Relaxed crystal structures

YCuS2 (R-3m), relaxed in r2SCAN+rVV10:
{"group": "R-3m", "cell": {"a": 3.883, "c": 17.248}, "sites": [["Cu", "3a", 0, 0, 0], ["Y", "3b", 0, 0, 0.5], ["S", "6c", 0, 0, 0.2561]]}

YAgS2 (R-3m), relaxed in PBEsol:
{"group": "R-3m", "cell": {"a": 3.978, "c": 17.817}, "sites": [["Ag", "3a", 0, 0, 0], ["Y", "3b", 0, 0, 0.5], ["S", "6c", 0, 0, 0.2489]]}

YAuS2 (R-3m), relaxed in r2SCAN+rVV10:
{"group": "R-3m", "cell": {"a": 4.064, "c": 17.382}, "sites": [["Au", "3a", 0, 0, 0], ["Y", "3b", 0, 0, 0.5], ["S", "6c", 0, 0, 0.2493]]}
